Relaxed structures from a DFT study of Ru on Mo's site in free-standing monolayer 2H-MoS2

They can include metastable forms and reference structures, such as a clean host or a free molecule. Learned potentials proposed many of the starting structures, and made any amorphous part.

A slab (Mo35RuS72, charge -2, net moment 2 μB), relaxed in r2SCAN+rVV10:
108
Lattice="19.0338 0 0 -9.5169 16.4837 0 0 0 19" pbc="T T F"
S 6.341 1.827 7.948
S 9.51 1.83 7.948
S 15.819 1.856 7.947
S -1.593 4.59 7.927
S 1.569 4.569 7.942
S 7.924 4.579 7.949
S 11.094 4.584 7.949
S -3.17 7.331 7.946
S 0.001 7.323 7.95
S 3.17 7.321 7.948
S 6.341 7.328 7.95
S 9.513 7.331 7.949
S 12.687 7.333 7.948
S -4.744 10.066 7.946
S -1.574 10.068 7.945
S 1.592 10.07 7.947
S 4.761 10.078 7.948
S 11.105 10.078 7.948
S -6.311 12.799 7.948
S -3.146 12.806 7.943
S 0.01 12.813 7.946
S 6.344 12.84 7.942
S -7.821 15.504 7.898
S -4.723 15.549 7.948
S -1.572 15.56 7.946
S 1.583 15.563 7.946
S 4.745 15.568 7.928
S -0.036 1.734 8.027
S 3.166 1.819 7.951
S 12.668 1.832 7.95
S 4.749 4.574 7.951
S 14.264 4.597 7.95
S 7.93 10.084 7.95
S 3.176 12.822 7.95
S 9.524 12.833 7.951
S 7.997 15.648 8.028
Mo 15.775 0.048 9.501
Mo 4.752 2.74 9.501
Mo 7.925 2.746 9.502
Mo 1.591 2.757 9.5
Mo 11.088 2.752 9.502
Mo 14.246 2.764 9.501
Mo 17.363 2.798 9.5
Mo -3.165 5.507 9.501
Mo -0.015 5.489 9.501
Mo 3.159 5.488 9.501
Mo 6.336 5.493 9.501
Mo 9.51 5.498 9.501
Mo 12.678 5.505 9.502
Mo -4.754 8.242 9.501
Mo -1.583 8.242 9.501
Mo 1.587 8.241 9.501
Mo 4.755 8.244 9.501
Mo 7.928 8.25 9.501
Mo 11.101 8.247 9.501
Mo -6.326 10.976 9.501
Mo -3.157 10.98 9.501
Mo 0.01 10.984 9.501
Mo 3.173 10.989 9.501
Mo 6.344 11.003 9.501
Mo 9.52 10.998 9.5
Mo -7.891 13.719 9.5
Mo -4.722 13.715 9.501
Mo -1.57 13.728 9.502
Mo 1.587 13.733 9.502
Mo 7.924 13.728 9.5
Mo 4.756 13.752 9.501
Ru -9.28 16.346 9.5
Mo -6.309 16.458 9.5
Mo -3.152 16.474 9.501
Mo 0.002 16.48 9.502
Mo 3.165 16.471 9.502
S -0.036 1.734 10.972
S 3.165 1.819 11.049
S 9.524 12.833 11.05
S 7.997 15.648 10.973
S 6.341 1.828 11.054
S 9.509 1.83 11.055
S 12.669 1.832 11.053
S 15.82 1.856 11.055
S -1.593 4.59 11.074
S 1.569 4.569 11.059
S 4.748 4.574 11.051
S 7.924 4.58 11.053
S 11.094 4.584 11.054
S 14.265 4.597 11.052
S -3.17 7.331 11.057
S 0.001 7.322 11.052
S 3.17 7.321 11.053
S 6.341 7.328 11.052
S 9.513 7.332 11.053
S 12.687 7.333 11.055
S -4.745 10.066 11.056
S -1.574 10.068 11.057
S 1.592 10.07 11.056
S 4.761 10.078 11.054
S 7.93 10.085 11.051
S 11.104 10.079 11.054
S -6.312 12.799 11.053
S -3.147 12.806 11.059
S 0.01 12.813 11.058
S 3.176 12.821 11.052
S 6.344 12.841 11.059
S -7.821 15.504 11.102
S -4.724 15.55 11.053
S -1.573 15.56 11.057
S 1.583 15.563 11.057
S 4.746 15.568 11.074

A slab (Mo35RuS72, charge -2, net moment 4 μB), relaxed in r2SCAN+rVV10:
108
Lattice="19.0338 0 0 -9.5169 16.4837 0 0 0 19" pbc="T T F"
S 3.18 1.835 7.95
S 6.35 1.831 7.948
S 9.52 1.831 7.947
S 12.691 1.831 7.948
S -1.579 4.597 7.939
S 1.586 4.596 7.939
S 4.761 4.583 7.948
S 7.934 4.58 7.948
S 11.106 4.58 7.948
S 14.279 4.582 7.948
S -3.169 7.332 7.946
S 0.003 7.337 7.946
S 3.175 7.332 7.946
S 6.346 7.328 7.947
S 9.52 7.327 7.948
S 12.694 7.328 7.947
S -4.751 10.073 7.946
S -1.58 10.076 7.945
S 1.587 10.076 7.945
S 4.758 10.073 7.946
S 7.932 10.074 7.948
S 11.109 10.074 7.948
S -6.325 12.817 7.939
S -3.161 12.817 7.946
S 0.003 12.819 7.945
S 3.168 12.817 7.946
S 6.332 12.817 7.939
S -4.743 15.558 7.939
S -1.579 15.567 7.946
S 1.586 15.567 7.946
S 4.749 15.558 7.939
S 0.003 1.83 7.973
S 15.861 1.835 7.95
S 9.52 12.817 7.95
S -7.93 15.571 7.973
S 7.938 15.571 7.974
Ru 0.004 0.002 9.5
Mo 3.221 0.006 9.5
Mo 9.52 -0.001 9.5
Mo 15.819 0.005 9.5
Mo 7.935 2.748 9.5
Mo 11.105 2.748 9.5
Mo -1.609 2.787 9.5
Mo 1.616 2.786 9.5
Mo 4.766 2.751 9.5
Mo 14.275 2.751 9.5
Mo -3.165 5.503 9.5
Mo 0.003 5.51 9.5
Mo 3.171 5.503 9.5
Mo 6.348 5.497 9.5
Mo 9.52 5.496 9.5
Mo 12.693 5.497 9.5
Mo -4.753 8.244 9.5
Mo -1.582 8.248 9.5
Mo 1.589 8.248 9.5
Mo 4.76 8.244 9.5
Mo 7.933 8.243 9.5
Mo 11.108 8.242 9.5
Mo -6.333 10.99 9.5
Mo -3.164 10.988 9.5
Mo 0.003 10.99 9.5
Mo 3.171 10.988 9.5
Mo 6.339 10.99 9.5
Mo 9.52 10.986 9.5
Mo -7.908 13.696 9.5
Mo -4.743 13.731 9.5
Mo -1.578 13.735 9.5
Mo 1.585 13.735 9.5
Mo 4.75 13.731 9.5
Mo 7.915 13.696 9.5
Mo -3.165 16.478 9.5
Mo 3.171 16.478 9.5
S 0.003 1.83 11.027
S 15.861 1.835 11.05
S 9.52 12.817 11.05
S -7.93 15.571 11.027
S 7.937 15.571 11.027
S 3.18 1.835 11.05
S 6.35 1.831 11.052
S 9.52 1.831 11.053
S 12.691 1.831 11.052
S -1.579 4.597 11.061
S 1.586 4.596 11.061
S 4.761 4.583 11.052
S 7.934 4.58 11.052
S 11.106 4.58 11.052
S 14.279 4.582 11.052
S -3.169 7.332 11.054
S 0.003 7.337 11.054
S 3.175 7.332 11.054
S 6.346 7.328 11.053
S 9.52 7.327 11.052
S 12.694 7.328 11.053
S -4.751 10.073 11.054
S -1.58 10.076 11.055
S 1.587 10.076 11.055
S 4.758 10.073 11.054
S 7.932 10.074 11.052
S 11.109 10.074 11.052
S -6.325 12.817 11.061
S -3.161 12.817 11.054
S 0.003 12.819 11.055
S 3.168 12.817 11.054
S 6.332 12.817 11.061
S -4.743 15.558 11.061
S -1.579 15.567 11.054
S 1.586 15.567 11.054
S 4.749 15.558 11.061

A slab (Mo35RuS72, charge +2), relaxed in HSE06:
108
Lattice="18.902 0 0 -9.451 16.3696 0 0 0 19" pbc="T T F"
S 3.148 1.817 7.948
S 6.299 1.821 7.949
S 9.449 1.821 7.95
S 12.598 1.821 7.95
S 15.748 1.82 7.949
S 4.727 4.545 7.949
S 7.875 4.546 7.949
S 11.022 4.547 7.95
S 6.301 7.272 7.949
S 9.449 7.272 7.949
S 12.597 7.273 7.95
S 7.876 9.999 7.949
S 11.022 9.999 7.95
S 9.45 12.729 7.948
S -0.003 1.799 7.975
S -1.578 4.548 7.95
S 1.573 4.547 7.95
S 14.17 4.546 7.95
S -3.155 7.272 7.951
S -0.002 7.274 7.951
S 3.151 7.271 7.951
S -4.731 10.001 7.951
S -1.579 10.001 7.951
S 1.575 10.001 7.952
S 4.727 10.001 7.951
S -6.301 12.729 7.95
S -3.152 12.731 7.951
S -0.002 12.732 7.952
S 3.148 12.731 7.951
S 6.298 12.73 7.95
S -7.893 15.467 7.975
S -4.727 15.458 7.95
S -1.578 15.463 7.951
S 1.574 15.463 7.952
S 4.723 15.458 7.951
S 7.889 15.468 7.973
Mo 6.295 0.004 9.5
Mo 9.449 0.004 9.5
Mo 12.603 0.005 9.5
Mo -1.575 2.73 9.5
Mo 1.569 2.728 9.5
Mo 4.722 2.726 9.5
Mo 7.873 2.729 9.5
Mo 11.024 2.729 9.5
Mo 14.174 2.727 9.5
Mo 3.151 5.449 9.499
Mo -0.002 5.453 9.5
Mo 6.3 5.454 9.499
Mo 9.448 5.455 9.5
Mo 12.597 5.455 9.5
Mo 15.747 5.451 9.5
Mo -1.579 8.181 9.5
Mo 1.575 8.181 9.5
Mo 4.727 8.181 9.499
Mo 7.875 8.182 9.5
Mo 11.023 8.182 9.5
Mo 14.171 8.181 9.5
Mo -3.155 10.912 9.5
Mo -0.002 10.912 9.5
Mo 3.152 10.912 9.5
Mo 6.305 10.912 9.5
Mo 9.449 10.912 9.5
Mo 12.594 10.911 9.5
Mo -7.874 13.641 9.5
Mo -4.729 13.641 9.5
Mo -1.579 13.643 9.5
Mo 1.575 13.643 9.5
Mo 4.725 13.641 9.5
Mo 7.872 13.644 9.5
Mo -6.303 16.364 9.5
Mo 6.301 16.364 9.501
Ru 9.447 16.367 9.5
S -0.002 1.8 11.026
S 6.299 1.821 11.05
S 9.449 1.821 11.05
S 1.573 4.547 11.049
S 4.727 4.545 11.05
S 7.875 4.546 11.05
S 11.022 4.547 11.05
S 14.17 4.546 11.05
S -3.155 7.272 11.048
S -0.002 7.274 11.049
S 3.151 7.271 11.048
S 6.301 7.272 11.049
S 9.449 7.272 11.05
S 12.597 7.273 11.05
S -4.73 10.001 11.048
S -1.579 10.001 11.048
S 1.575 10.001 11.048
S 4.727 10.001 11.048
S 11.022 9.999 11.05
S -3.152 12.731 11.049
S -0.002 12.732 11.048
S 3.148 12.73 11.049
S 6.298 12.73 11.05
S -7.893 15.467 11.026
S -4.726 15.458 11.05
S -1.578 15.463 11.048
S 1.574 15.463 11.048
S 7.889 15.468 11.028
S 3.148 1.818 11.052
S 12.597 1.822 11.051
S 15.748 1.82 11.052
S -1.577 4.549 11.05
S 7.876 9.999 11.05
S -6.3 12.729 11.05
S 9.45 12.728 11.052
S 4.723 15.458 11.05

A slab (Mo35RuS72, charge +1, net moment 1 μB), relaxed in HSE06:
108
Lattice="18.902 0 0 -9.451 16.3696 0 0 0 19" pbc="T T F"
S 3.184 1.838 7.947
S 1.582 4.552 7.942
S 3.135 12.723 7.95
S 6.277 12.715 7.95
S 4.7 15.448 7.95
S 7.821 15.428 7.944
S -4.718 15.464 7.942
S 0.027 1.756 7.997
S 6.319 1.825 7.951
S 9.458 1.821 7.951
S 12.603 1.818 7.95
S 15.757 1.807 7.952
S -1.565 4.527 7.953
S 11.032 4.549 7.951
S 14.18 4.54 7.952
S 4.74 4.56 7.951
S 7.886 4.553 7.951
S -3.151 7.266 7.954
S -0.002 7.268 7.954
S 3.152 7.275 7.951
S 6.306 7.28 7.951
S 9.456 7.279 7.951
S 12.602 7.276 7.951
S -4.734 10.007 7.954
S -1.582 9.999 7.952
S 1.568 9.997 7.952
S 4.719 9.997 7.951
S 7.875 10.005 7.95
S 11.022 10.01 7.952
S -3.158 12.734 7.954
S -0.009 12.728 7.952
S 9.444 12.742 7.952
S -6.313 12.751 7.953
S -7.917 15.515 7.997
S -1.575 15.462 7.951
S 1.566 15.457 7.951
Mo 3.194 0.034 9.5
Mo 6.305 0.003 9.5
Mo 9.449 0.001 9.5
Mo 12.591 -0.001 9.5
Mo -1.561 2.709 9.5
Mo 1.626 2.749 9.5
Mo 4.749 2.742 9.5
Mo 7.888 2.734 9.5
Mo 11.032 2.73 9.5
Mo 14.181 2.719 9.5
Mo 0.006 5.444 9.5
Mo 15.758 5.442 9.5
Mo 3.156 5.459 9.5
Mo 6.312 5.464 9.5
Mo 9.458 5.461 9.5
Mo 12.606 5.456 9.5
Mo -1.578 8.179 9.5
Mo 1.574 8.179 9.5
Mo 4.726 8.182 9.5
Mo 7.88 8.189 9.5
Mo 11.028 8.189 9.5
Mo 14.174 8.183 9.5
Mo -3.157 10.913 9.5
Mo -0.008 10.909 9.5
Mo 3.142 10.907 9.5
Mo 6.295 10.904 9.5
Mo 9.445 10.921 9.5
Mo 12.592 10.925 9.5
Mo -1.581 13.643 9.5
Mo 1.566 13.637 9.5
Mo 4.706 13.63 9.5
Mo 7.843 13.636 9.5
Mo -7.885 13.663 9.5
Mo -4.733 13.652 9.5
Mo 6.28 16.343 9.5
Ru 9.319 16.294 9.5
S 0.027 1.756 11.003
S 6.319 1.825 11.049
S 9.458 1.821 11.049
S 12.603 1.817 11.05
S 15.757 1.807 11.048
S -1.565 4.527 11.047
S 11.032 4.549 11.049
S 14.18 4.54 11.048
S 4.74 4.56 11.049
S 7.886 4.553 11.049
S -3.151 7.266 11.046
S -0.002 7.268 11.047
S 3.152 7.275 11.049
S 6.307 7.28 11.049
S 9.456 7.279 11.049
S 12.602 7.276 11.049
S -4.734 10.007 11.046
S -1.582 9.999 11.048
S 1.568 9.997 11.048
S 4.719 9.997 11.049
S 7.876 10.005 11.05
S 11.022 10.01 11.048
S -3.158 12.734 11.046
S -0.009 12.728 11.048
S 9.444 12.742 11.048
S -6.313 12.751 11.047
S -7.917 15.515 11.003
S -1.575 15.462 11.049
S 1.566 15.457 11.049
S 3.184 1.838 11.053
S 1.582 4.552 11.058
S 3.135 12.723 11.051
S 6.277 12.715 11.05
S 4.7 15.448 11.05
S 7.821 15.428 11.056
S -4.718 15.464 11.058

A slab (Mo35RuS72, charge +1, net moment 1 μB), relaxed in HSE06:
108
Lattice="18.902 0 0 -9.451 16.3696 0 0 0 19" pbc="T T F"
S 15.715 1.841 7.946
S -1.584 4.555 7.944
S -7.821 15.43 7.943
S 4.714 15.465 7.94
S -0.029 1.757 7.997
S 3.143 1.81 7.953
S 6.297 1.82 7.953
S 9.441 1.823 7.953
S 12.58 1.827 7.951
S 1.563 4.529 7.956
S 4.72 4.542 7.956
S 7.868 4.551 7.955
S 11.014 4.555 7.954
S 14.16 4.563 7.952
S -3.153 7.276 7.955
S 0 7.269 7.957
S 3.149 7.267 7.958
S 6.298 7.276 7.955
S 9.444 7.28 7.954
S 12.594 7.282 7.954
S -4.72 9.998 7.954
S -1.569 9.998 7.956
S 1.58 10 7.955
S 4.731 10.007 7.955
S 7.878 10.01 7.953
S 11.025 10.006 7.952
S -6.278 12.716 7.951
S -3.136 12.723 7.952
S 0.006 12.729 7.954
S 3.155 12.734 7.953
S 9.456 12.743 7.95
S 6.311 12.752 7.951
S -4.701 15.449 7.952
S -1.569 15.459 7.953
S 1.572 15.463 7.951
S 7.915 15.517 7.994
Mo 6.309 0 9.502
Mo 9.45 0.003 9.502
Mo 12.594 0.005 9.499
Mo 15.705 0.035 9.497
Mo 1.558 2.709 9.502
Mo 4.719 2.721 9.503
Mo 7.868 2.731 9.503
Mo 11.012 2.735 9.502
Mo 14.15 2.744 9.5
Mo 17.273 2.751 9.5
Mo -0.008 5.446 9.504
Mo 3.142 5.443 9.504
Mo 6.294 5.457 9.504
Mo 9.442 5.462 9.503
Mo 12.588 5.466 9.503
Mo 15.744 5.46 9.503
Mo -1.576 8.18 9.504
Mo 1.577 8.18 9.504
Mo 4.726 8.184 9.503
Mo 7.872 8.19 9.503
Mo 11.02 8.19 9.503
Mo 14.174 8.184 9.504
Mo -6.297 10.906 9.502
Mo -3.144 10.908 9.503
Mo 0.006 10.91 9.503
Mo 3.155 10.914 9.502
Mo 6.308 10.927 9.5
Mo 9.454 10.923 9.5
Mo -7.845 13.637 9.499
Mo -4.708 13.631 9.501
Mo -1.568 13.639 9.502
Mo 1.579 13.644 9.501
Mo 4.731 13.653 9.498
Mo 7.884 13.665 9.497
Ru -9.321 16.293 9.498
Mo -6.281 16.345 9.501
S -0.031 1.754 11.002
S 12.582 1.825 11.05
S 4.733 10.01 11.048
S 7.878 10.013 11.048
S 3.157 12.736 11.047
S 9.455 12.745 11.047
S 6.311 12.754 11.045
S 1.574 15.463 11.049
S 7.915 15.517 11
S 3.142 1.808 11.05
S 6.297 1.818 11.053
S 9.442 1.822 11.051
S 15.716 1.838 11.052
S 1.562 4.526 11.05
S 4.72 4.541 11.052
S -1.585 4.552 11.06
S 7.869 4.55 11.052
S 11.015 4.553 11.052
S 14.16 4.56 11.051
S -3.154 7.275 11.053
S 0 7.269 11.051
S 3.15 7.268 11.05
S 6.298 7.278 11.052
S 9.445 7.281 11.052
S 12.593 7.282 11.052
S -4.721 9.999 11.052
S -1.57 9.999 11.052
S 1.581 10.001 11.051
S 11.024 10.008 11.051
S -6.28 12.717 11.05
S -3.137 12.725 11.053
S 0.008 12.73 11.051
S -7.824 15.429 11.055
S -4.702 15.449 11.051
S -1.568 15.459 11.051
S 4.716 15.465 11.056

A slab (Mo35RuS72), relaxed in HSE06:
108
Lattice="18.902 0 0 -9.451 16.3696 0 0 0 19" pbc="T T F"
S 3.226 1.865 7.941
S 1.594 4.549 7.935
S 3.149 7.279 7.949
S 4.708 9.995 7.949
S 7.873 10.014 7.95
S 3.118 12.716 7.947
S 6.254 12.703 7.949
S 4.675 15.439 7.949
S 7.757 15.394 7.915
S -4.717 15.479 7.936
S -1.575 15.462 7.949
S 1.557 15.454 7.95
S 0.061 1.702 8.031
S 6.338 1.829 7.952
S 9.466 1.823 7.951
S 12.606 1.815 7.95
S 15.764 1.798 7.956
S -1.553 4.506 7.954
S 14.188 4.536 7.954
S 4.751 4.578 7.952
S 7.895 4.561 7.952
S 11.039 4.553 7.952
S -3.149 7.261 7.955
S -0.003 7.259 7.956
S 6.31 7.29 7.951
S 9.46 7.288 7.951
S 12.606 7.28 7.951
S -4.739 10.015 7.955
S -1.589 9.998 7.952
S 1.558 9.994 7.951
S 11.021 10.023 7.954
S -3.168 12.741 7.956
S -0.019 12.726 7.951
S -6.327 12.776 7.954
S 9.437 12.758 7.956
S -7.948 15.575 8.031
Mo 6.312 0.002 9.5
Mo 9.448 0.001 9.499
Mo 3.229 0.089 9.5
Mo -1.546 2.69 9.5
Mo 7.902 2.74 9.499
Mo 11.04 2.731 9.499
Mo 14.185 2.713 9.5
Mo 1.69 2.756 9.5
Mo 4.776 2.76 9.5
Mo -3.135 5.434 9.499
Mo 0.012 5.432 9.5
Mo 3.156 5.47 9.499
Mo 6.322 5.478 9.499
Mo 9.467 5.468 9.499
Mo 12.613 5.458 9.499
Mo -4.727 8.186 9.499
Mo -1.58 8.176 9.499
Mo 1.571 8.178 9.499
Mo 4.722 8.186 9.499
Mo 7.883 8.199 9.499
Mo 11.032 8.198 9.499
Mo -6.315 10.941 9.499
Mo -3.162 10.917 9.499
Mo -0.016 10.906 9.499
Mo 3.131 10.903 9.499
Mo 6.282 10.899 9.499
Mo 9.44 10.932 9.499
Mo -1.586 13.645 9.499
Mo 1.554 13.633 9.499
Mo 4.684 13.62 9.499
Mo 7.812 13.629 9.5
Mo -7.896 13.689 9.5
Mo -4.743 13.668 9.5
Ru 9.199 16.227 9.501
Mo 6.256 16.324 9.5
Mo 3.126 16.364 9.499
S 0.062 1.703 10.97
S 6.338 1.829 11.047
S 9.466 1.823 11.048
S 12.606 1.815 11.049
S 15.764 1.797 11.044
S -1.553 4.507 11.045
S 14.188 4.536 11.045
S 4.751 4.579 11.047
S 7.895 4.561 11.047
S 11.039 4.553 11.047
S -3.149 7.262 11.044
S -0.003 7.259 11.043
S 3.15 7.279 11.049
S 6.31 7.291 11.047
S 9.46 7.288 11.046
S 12.606 7.28 11.047
S -4.739 10.015 11.043
S -1.589 9.998 11.046
S 1.558 9.994 11.047
S 4.708 9.995 11.049
S 7.873 10.013 11.048
S 11.021 10.023 11.044
S -3.168 12.741 11.043
S -0.019 12.726 11.048
S 6.254 12.703 11.05
S -6.327 12.775 11.045
S 9.437 12.757 11.043
S -1.575 15.461 11.05
S 1.557 15.453 11.049
S -7.948 15.575 10.969
S 3.226 1.865 11.059
S 1.594 4.549 11.064
S 3.118 12.716 11.051
S 4.675 15.438 11.05
S 7.756 15.393 11.085
S -4.716 15.479 11.064

A slab (Mo35RuS72), relaxed in HSE06:
108
Lattice="18.902 0 0 -9.451 16.3696 0 0 0 19" pbc="T T F"
S 3.228 1.864 7.94
S 1.596 4.549 7.936
S 7.758 15.392 7.915
S -4.714 15.478 7.934
S -1.572 15.46 7.949
S 0.064 1.703 8.03
S 6.34 1.828 7.952
S 9.469 1.821 7.952
S 12.608 1.813 7.952
S 15.766 1.796 7.957
S -1.551 4.505 7.955
S 14.19 4.534 7.955
S 4.753 4.578 7.953
S 7.897 4.559 7.953
S 11.042 4.551 7.953
S -3.147 7.26 7.956
S -0.001 7.258 7.958
S 3.152 7.278 7.952
S 6.311 7.289 7.953
S 9.462 7.286 7.953
S 12.608 7.279 7.952
S -4.737 10.013 7.955
S -1.586 9.996 7.953
S 1.561 9.993 7.954
S 4.71 9.994 7.953
S 7.874 10.012 7.952
S 11.022 10.021 7.954
S -3.165 12.739 7.955
S -0.016 12.724 7.952
S 3.121 12.714 7.95
S 6.256 12.701 7.951
S -6.325 12.773 7.952
S 9.438 12.756 7.956
S 4.677 15.436 7.951
S 1.56 15.451 7.952
S -7.945 15.573 8.028
Mo 6.315 0 9.498
Mo 9.45 -0.001 9.5
Mo 3.232 0.087 9.498
Mo -1.544 2.689 9.5
Mo 7.905 2.738 9.5
Mo 11.042 2.73 9.501
Mo 14.188 2.712 9.501
Mo 1.692 2.755 9.499
Mo 4.779 2.759 9.499
Mo -3.133 5.432 9.501
Mo 0.014 5.431 9.501
Mo 3.158 5.468 9.501
Mo 6.324 5.476 9.501
Mo 9.469 5.467 9.501
Mo 12.615 5.457 9.5
Mo -4.725 8.185 9.5
Mo -1.578 8.175 9.501
Mo 1.573 8.176 9.502
Mo 4.724 8.184 9.502
Mo 7.885 8.197 9.501
Mo 11.034 8.196 9.5
Mo -6.313 10.94 9.499
Mo -3.16 10.916 9.499
Mo -0.014 10.905 9.501
Mo 3.133 10.902 9.503
Mo 6.284 10.898 9.502
Mo 9.442 10.931 9.5
Mo -1.584 13.643 9.499
Mo 1.556 13.631 9.502
Mo 4.686 13.619 9.503
Mo 7.814 13.628 9.501
Mo -7.894 13.688 9.498
Mo -4.741 13.666 9.498
Ru 9.202 16.226 9.499
Mo 6.258 16.322 9.501
Mo 3.129 16.363 9.502
S 0.064 1.701 10.969
S 6.34 1.827 11.047
S 9.468 1.821 11.049
S 15.767 1.796 11.045
S -1.551 4.505 11.046
S 14.19 4.535 11.046
S 4.753 4.576 11.048
S 7.897 4.559 11.048
S 11.042 4.551 11.048
S -3.148 7.26 11.045
S -0.002 7.258 11.045
S 6.312 7.288 11.05
S 9.463 7.286 11.048
S 12.608 7.279 11.048
S -4.737 10.014 11.043
S -1.588 9.997 11.047
S 11.023 10.022 11.045
S -3.167 12.74 11.042
S -0.018 12.724 11.049
S -6.325 12.774 11.044
S 9.44 12.756 11.044
S -1.574 15.46 11.05
S -7.945 15.574 10.967
S 12.608 1.814 11.05
S 3.228 1.863 11.058
S 1.596 4.548 11.065
S 3.151 7.277 11.052
S 1.559 9.993 11.051
S 4.711 9.993 11.052
S 7.876 10.012 11.05
S 3.12 12.715 11.055
S 6.257 12.702 11.053
S 4.677 15.437 11.053
S 7.76 15.393 11.085
S -4.714 15.477 11.062
S 1.558 15.452 11.051

A slab (Mo35RuS72, charge -1, net moment 1 μB), relaxed in HSE06:
108
Lattice="18.902 0 0 -9.451 16.3696 0 0 0 19" pbc="T T F"
S -0.007 1.954 7.91
S -0.003 7.306 7.948
S 4.718 9.998 7.949
S -6.31 12.727 7.94
S 6.293 12.709 7.934
S 9.449 12.666 7.946
S -4.737 15.446 7.938
S 3.124 1.82 7.962
S 6.289 1.808 7.957
S 9.449 1.811 7.953
S 12.609 1.811 7.956
S 15.763 1.813 7.958
S 4.717 4.543 7.953
S 7.869 4.535 7.954
S 11.026 4.536 7.954
S 14.179 4.545 7.952
S -1.584 4.594 7.952
S 1.574 4.593 7.952
S -3.155 7.293 7.951
S 3.147 7.29 7.95
S 6.292 7.263 7.953
S 9.448 7.259 7.954
S 12.603 7.265 7.953
S -4.726 10.006 7.951
S -1.578 10.016 7.951
S 1.573 10.016 7.951
S 7.862 9.976 7.954
S 11.036 9.978 7.954
S -3.158 12.734 7.957
S 0 12.737 7.951
S 3.155 12.734 7.956
S -1.578 15.457 7.953
S 1.583 15.458 7.953
S 4.748 15.452 7.95
S 7.962 15.451 8.021
S -8.017 15.505 8.053
Ru -0.086 0.275 9.5
Mo 4.712 2.725 9.5
Mo 7.87 2.717 9.5
Mo 11.027 2.718 9.5
Mo 14.186 2.727 9.5
Mo -1.577 2.782 9.5
Mo 1.561 2.786 9.5
Mo 6.293 5.446 9.5
Mo 9.448 5.442 9.5
Mo 12.603 5.447 9.5
Mo -3.159 5.48 9.5
Mo -0.003 5.5 9.5
Mo 3.149 5.477 9.5
Mo -4.729 8.19 9.5
Mo -1.579 8.203 9.5
Mo 1.572 8.202 9.5
Mo 4.721 8.185 9.5
Mo 7.868 8.163 9.5
Mo 11.028 8.164 9.5
Mo -6.294 10.91 9.5
Mo -3.153 10.915 9.5
Mo -0.002 10.922 9.5
Mo 3.149 10.913 9.5
Mo 6.284 10.901 9.5
Mo 9.449 10.867 9.5
Mo 7.884 13.524 9.5
Mo 10.996 13.549 9.5
Mo -4.741 13.639 9.5
Mo -1.576 13.641 9.5
Mo 1.576 13.642 9.5
Mo 4.738 13.636 9.5
Mo -6.274 16.355 9.5
Mo -3.16 16.355 9.5
Mo 0.002 16.364 9.5
Mo 3.164 16.36 9.5
Mo 6.31 16.356 9.5
S -8.017 15.505 10.947
S 3.124 1.82 11.038
S 6.289 1.808 11.043
S 9.449 1.811 11.047
S 12.609 1.811 11.043
S 15.763 1.813 11.042
S 4.717 4.543 11.047
S 7.869 4.535 11.046
S 11.026 4.536 11.046
S 14.179 4.545 11.047
S -1.584 4.594 11.048
S 1.574 4.593 11.047
S -3.155 7.293 11.049
S 3.147 7.29 11.049
S 6.292 7.263 11.047
S 9.448 7.259 11.046
S 12.603 7.265 11.047
S -4.726 10.006 11.049
S -1.577 10.016 11.049
S 1.573 10.016 11.049
S 7.862 9.976 11.045
S 11.036 9.978 11.046
S -3.157 12.734 11.043
S 0 12.737 11.048
S 3.155 12.734 11.044
S -1.578 15.457 11.046
S 1.583 15.458 11.046
S 4.748 15.452 11.05
S 7.961 15.451 10.979
S -0.007 1.954 11.09
S -0.003 7.306 11.052
S 4.718 9.999 11.05
S -6.31 12.727 11.061
S 6.293 12.709 11.066
S 9.448 12.666 11.054
S -4.737 15.446 11.063
